Relaxed structures: Pm-3m Sc3InN(110) on Ibam Ba2ZnAs2(010)

3 cells of Sc3InN(110) on 2 of Ba2ZnAs2(010), with [1-10] along [001]; the film is strained by +3.9% and +3.0% in the plane and −1.4% along its normal. The learned potential PET-MAD placed the film on the substrate, for up to three pairs of terminations. DFT then relaxed up to 6 Å on each side of the interface, with the rest of the substrate held and the rest of the film rigid, and the same atoms of each slab alone.

The interface (32 As, 32 Ba, 12 In, 12 N, 36 Sc and 16 Zn atoms), relaxed in r2SCAN+rVV10:
140
Lattice="6.543 0 0 0 13.7614 0 0 0 51.2" pbc="T T F"
Ba 3.272 1.462 6.817
Ba 6.541 5.43 6.814
Ba 3.272 8.343 6.817
Ba 6.541 12.31 6.814
As 0 2.061 7.266
As 3.267 4.833 7.265
As 0 8.942 7.266
As 3.267 11.714 7.265
Zn 1.639 3.448 8.711
Zn 4.907 3.45 8.712
Zn 1.639 10.329 8.711
Zn 4.907 10.33 8.712
As 3.272 2.05 10.097
As 0 4.838 10.098
As 3.272 8.931 10.097
As 0 11.719 10.098
Ba 0 1.338 10.554
Ba 3.27 5.554 10.556
Ba 0 8.219 10.554
Ba 3.27 12.435 10.556
Ba 3.272 2.097 13.5
Ba 0 4.784 13.5
Ba 3.272 8.978 13.5
Ba 0 11.664 13.5
As 0 1.385 13.923
As 3.272 5.495 13.923
As 0 8.266 13.923
As 3.272 12.376 13.923
Zn 1.636 0 15.369
Zn 4.907 0 15.369
Zn 1.636 6.881 15.369
Zn 4.907 6.881 15.369
As 3.272 1.385 16.814
As 0 5.495 16.814
As 3.272 8.266 16.814
As 0 12.376 16.814
Ba 0 2.097 17.237
Ba 3.272 4.784 17.237
Ba 0 8.978 17.237
Ba 3.272 11.664 17.237
Ba 3.272 1.343 20.218
Ba 0 5.537 20.218
Ba 3.272 8.224 20.218
Ba 0 12.418 20.218
As 0 2.055 20.641
As 3.272 4.826 20.641
As 0 8.936 20.641
As 3.272 11.706 20.641
Zn 1.636 3.44 22.087
Zn 4.907 3.44 22.087
Zn 1.636 10.321 22.087
Zn 4.907 10.321 22.087
As 3.272 2.055 23.532
As 0 4.826 23.532
As 3.272 8.936 23.532
As 0 11.706 23.532
Ba 0 1.343 23.956
Ba 3.272 5.537 23.956
Ba 0 8.224 23.956
Ba 3.272 12.418 23.956
Ba 3.232 2.185 26.794
Ba 3.164 9.087 26.881
Ba 0.104 11.683 26.983
Ba 0.057 4.765 27.072
As 0.248 1.361 27.338
As 3.321 5.521 27.309
As 3.404 12.365 27.268
As 0.048 8.235 27.436
Zn 5.001 0.198 28.443
Zn 4.766 7.063 28.593
Zn 1.716 6.808 28.932
Zn 1.882 13.606 28.898
As 3.446 1.463 30.024
As 3.218 8.309 30.248
Ba 3.858 4.565 30.466
As 0.529 5.266 30.596
Ba 4.238 11.957 30.55
Ba 6.311 8.834 30.768
Ba 0.037 1.702 30.886
As 0.964 12.149 30.893
Sc 2.144 6.678 32.305
Sc 2.384 10.2 32.447
Sc 2.981 1.457 32.637
Sc 0.958 12.858 33.624
Sc 1.004 3.937 33.699
N 1.165 1.499 33.764
In 4.224 3.833 33.905
In 4.209 8.381 34.026
N 1.057 10.614 34.034
In 4.213 12.908 33.956
N 1.063 6.149 34.073
Sc 0.872 8.406 34.229
Sc 5.853 1.503 35.164
Sc 5.845 6.048 35.34
Sc 5.826 10.725 35.334
Sc 2.557 1.487 35.496
Sc 2.675 6.077 35.456
Sc 2.636 10.734 35.506
N 4.3 1.505 36.975
In 1.007 3.79 36.957
Sc 4.302 3.778 36.983
N 4.298 6.083 37.027
Sc 4.312 8.389 37.007
N 4.291 10.69 37.029
In 0.996 12.984 36.963
Sc 4.308 12.992 37.005
In 1.027 8.39 37.117
Sc 2.68 1.507 38.549
Sc 5.953 1.506 38.548
Sc 2.68 6.094 38.549
Sc 5.953 6.094 38.548
Sc 2.68 10.681 38.549
Sc 5.953 10.681 38.548
N 1.028 1.506 40.083
Sc 1.046 3.8 40.08
In 4.258 3.799 40.094
N 1.028 6.093 40.083
Sc 1.046 8.387 40.08
In 4.258 8.386 40.094
N 1.028 10.68 40.083
Sc 1.046 12.975 40.08
In 4.258 12.973 40.094
Sc 5.838 1.508 41.5
Sc 5.838 6.095 41.5
Sc 5.838 10.682 41.5
Sc 2.505 1.508 41.85
Sc 2.505 6.095 41.85
Sc 2.505 10.682 41.85
N 4.376 1.501 43.141
In 0.867 3.799 43.131
N 4.376 6.088 43.141
In 0.867 8.387 43.131
N 4.376 10.675 43.141
In 0.867 12.974 43.131
Sc 4.194 3.803 43.205
Sc 4.194 8.39 43.205
Sc 4.194 12.977 43.205
Sc 6.015 1.507 44.394
Sc 6.015 6.094 44.394
Sc 6.015 10.681 44.394

The strained slab of Pm-3m Sc3InN(110) alone (12 In, 12 N and 36 Sc atoms), relaxed in r2SCAN+rVV10:
60
Lattice="6.543 0 0 0 13.7614 0 0 0 25.6" pbc="T T F"
Sc 2.681 1.508 6.847
Sc 2.681 6.096 6.847
Sc 2.681 10.682 6.847
N 1.149 1.508 8.189
Sc 0.998 3.802 8.171
In 4.199 3.802 8.158
N 1.149 6.095 8.19
Sc 0.997 8.389 8.171
In 4.2 8.389 8.159
N 1.149 10.682 8.19
Sc 0.998 12.976 8.171
In 4.199 12.976 8.159
Sc 5.846 1.508 9.505
Sc 5.846 6.096 9.505
Sc 5.846 10.683 9.505
Sc 2.648 1.509 9.802
Sc 2.648 6.096 9.802
Sc 2.648 10.683 9.802
In 1.036 3.802 11.25
In 1.036 8.389 11.25
In 1.036 12.976 11.25
N 4.342 1.509 11.25
Sc 4.353 3.802 11.255
N 4.342 6.096 11.251
Sc 4.353 8.389 11.255
N 4.342 10.683 11.251
Sc 4.353 12.976 11.255
Sc 2.726 1.509 12.803
Sc 5.999 1.509 12.803
Sc 2.726 6.096 12.803
Sc 5.999 6.096 12.803
Sc 2.726 10.683 12.803
Sc 5.999 10.683 12.803
N 1.073 1.508 14.337
Sc 1.092 3.802 14.334
In 4.304 3.8 14.349
N 1.073 6.095 14.337
Sc 1.092 8.389 14.334
In 4.304 8.388 14.349
N 1.073 10.682 14.337
Sc 1.092 12.976 14.334
In 4.304 12.975 14.349
Sc 5.884 1.51 15.754
Sc 5.884 6.097 15.754
Sc 5.884 10.684 15.754
Sc 2.551 1.51 16.104
Sc 2.551 6.097 16.104
Sc 2.551 10.684 16.104
N 4.421 1.502 17.396
In 0.912 3.801 17.386
N 4.421 6.09 17.396
In 0.912 8.389 17.386
N 4.421 10.677 17.396
In 0.912 12.976 17.386
Sc 4.24 3.805 17.459
Sc 4.24 8.392 17.459
Sc 4.24 12.98 17.459
Sc 6.061 1.509 18.648
Sc 6.061 6.096 18.648
Sc 6.061 10.683 18.648
